Relaxed structures from a DFT study of N2H4 adsorbed on Hf/N-terminated HfN(100)

They can include metastable forms and reference structures, such as a clean host or a free molecule. Learned potentials proposed many of the starting structures, and made any amorphous part.

A slab (H4Hf40N42), relaxed in rev-vdW-DF2 with the first 40 atoms held:
86
Lattice="10.1277 0 0 0 10.1277 0 0 0 22.5" pbc="T T F"
N 0.01 0 6
Hf 5.074 0 6
N 3.048 1.013 6
Hf 8.112 1.013 6
Hf 1.023 2.026 6
N 6.087 2.026 6
Hf 4.061 3.038 6
N 9.125 3.038 6
N 2.035 4.051 6
Hf 7.099 4.051 6
Hf 0.01 5.064 6
N 5.074 5.064 6
Hf 3.048 6.077 6
N 8.112 6.077 6
N 1.023 7.089 6
Hf 6.087 7.089 6
N 4.061 8.102 6
Hf 9.125 8.102 6
Hf 2.035 9.115 6
N 7.099 9.115 6
Hf 0.01 0 8.265
N 5.074 0 8.265
Hf 3.048 1.013 8.265
N 8.112 1.013 8.265
N 1.023 2.026 8.265
Hf 6.087 2.026 8.265
N 4.061 3.038 8.265
Hf 9.125 3.038 8.265
Hf 2.035 4.051 8.265
N 7.099 4.051 8.265
N 0.01 5.064 8.265
Hf 5.074 5.064 8.265
N 3.048 6.077 8.265
Hf 8.112 6.077 8.265
Hf 1.023 7.089 8.265
N 6.087 7.089 8.265
Hf 4.061 8.102 8.265
N 9.125 8.102 8.265
N 2.035 9.115 8.265
Hf 7.099 9.115 8.265
Hf 5.083 0.004 10.527
Hf 8.103 1.009 10.527
Hf 1.024 2.029 10.524
Hf 4.072 3.032 10.537
Hf 7.094 4.043 10.538
Hf 0.009 5.069 10.526
Hf 3.049 6.071 10.526
Hf 6.092 7.098 10.538
Hf 9.114 8.108 10.537
Hf 2.035 9.112 10.524
N 0.006 0.005 10.559
N 3.053 1.008 10.559
N 6.088 2.025 10.553
N 9.123 3.034 10.563
N 2.037 4.051 10.554
N 5.076 5.065 10.558
N 8.11 6.076 10.558
N 1.021 7.09 10.554
N 4.063 8.106 10.563
N 7.098 9.116 10.553
Hf 3.031 1.015 12.718
Hf 9.137 3.045 12.721
Hf 2.039 4.049 12.714
Hf 5.075 5.062 12.719
Hf 8.111 6.079 12.719
Hf 1.019 7.092 12.714
Hf 4.05 8.096 12.721
Hf 0.028 10.126 12.718
N 8.13 1.021 12.785
N 1.025 2.029 12.84
Hf 6.096 2.018 12.773
N 0.012 5.066 12.848
N 3.047 6.075 12.848
N 2.033 9.112 12.84
Hf 7.09 9.123 12.773
N 5.056 10.119 12.785
N 4.061 3.033 12.866
N 7.106 4.054 12.861
N 6.08 7.087 12.861
N 9.125 8.107 12.866
H 7.994 0.282 15.115
H 5.196 0.727 15.117
N 6.161 1.093 15.09
N 7.029 10.044 15.088
H 6.319 1.649 15.942
H 6.872 9.487 15.94

A slab (H4Hf40N42), relaxed in rev-vdW-DF2 with the first 40 atoms held:
86
Lattice="10.1277 0 0 0 10.1277 0 0 0 22.5" pbc="T T F"
N 0.01 0 6
Hf 5.074 0 6
N 3.048 1.013 6
Hf 8.112 1.013 6
Hf 1.023 2.026 6
N 6.087 2.026 6
Hf 4.061 3.038 6
N 9.125 3.038 6
N 2.035 4.051 6
Hf 7.099 4.051 6
Hf 0.01 5.064 6
N 5.074 5.064 6
Hf 3.048 6.077 6
N 8.112 6.077 6
N 1.023 7.089 6
Hf 6.087 7.089 6
N 4.061 8.102 6
Hf 9.125 8.102 6
Hf 2.035 9.115 6
N 7.099 9.115 6
Hf 0.01 0 8.265
N 5.074 0 8.265
Hf 3.048 1.013 8.265
N 8.112 1.013 8.265
N 1.023 2.026 8.265
Hf 6.087 2.026 8.265
N 4.061 3.038 8.265
Hf 9.125 3.038 8.265
Hf 2.035 4.051 8.265
N 7.099 4.051 8.265
N 0.01 5.064 8.265
Hf 5.074 5.064 8.265
N 3.048 6.077 8.265
Hf 8.112 6.077 8.265
Hf 1.023 7.089 8.265
N 6.087 7.089 8.265
Hf 4.061 8.102 8.265
N 9.125 8.102 8.265
N 2.035 9.115 8.265
Hf 7.099 9.115 8.265
Hf 5.076 0.002 10.527
Hf 8.114 1.01 10.526
Hf 1.031 2.04 10.537
Hf 4.046 3.045 10.538
N 2.036 4.051 10.531
Hf 7.1 4.051 10.528
Hf 0.025 5.056 10.539
Hf 3.041 6.062 10.539
Hf 6.085 7.091 10.527
Hf 9.123 8.099 10.528
Hf 2.036 9.114 10.528
N 0.013 0.004 10.559
N 3.049 1.011 10.553
N 6.083 2.029 10.559
N 9.125 3.037 10.555
N 5.074 5.064 10.555
N 8.116 6.073 10.559
N 1.022 7.09 10.55
N 4.058 8.098 10.558
N 7.1 9.115 10.554
Hf 3.05 1.004 12.712
Hf 6.088 2.024 12.716
Hf 9.116 3.036 12.713
Hf 5.083 5.065 12.714
Hf 8.111 6.078 12.716
Hf 1.022 7.097 12.709
Hf 4.064 8.103 12.716
Hf 7.1 9.114 12.713
Hf 0.009 10.126 12.716
N 8.111 1.011 12.847
Hf 2.037 4.047 12.782
N 7.1 4.05 12.846
N 6.088 7.09 12.847
N 9.124 8.103 12.848
N 2.036 9.115 12.847
N 5.075 10.126 12.847
N 1.019 2.018 12.852
N 4.069 3.035 12.852
N 0.003 5.065 12.859
N 3.053 6.082 12.859
N 2.05 4.003 15.151
H 1.443 3.247 15.497
H 2.986 3.757 15.501
H 0.723 5.444 15.531
H 2.266 5.949 15.544
N 1.651 5.207 15.912
